Relaxed crystal structures

Ba3PbTa2O9 (P-3m1), relaxed in r2SCAN:
{"group": "P-3m1", "cell": {"a": 5.935, "c": 7.795}, "sites": [["Ba", "1a", 0, 0, 0], ["Ba", "2d", "1/3", "2/3", 0.2983], ["Pb", "1b", 0, 0, 0.5], ["Ta", "2d", "1/3", "2/3", 0.8385], ["O", "3e", 0.5, 0, 0], ["O", "6i", 0.1763, 0.8237, 0.7101]]}
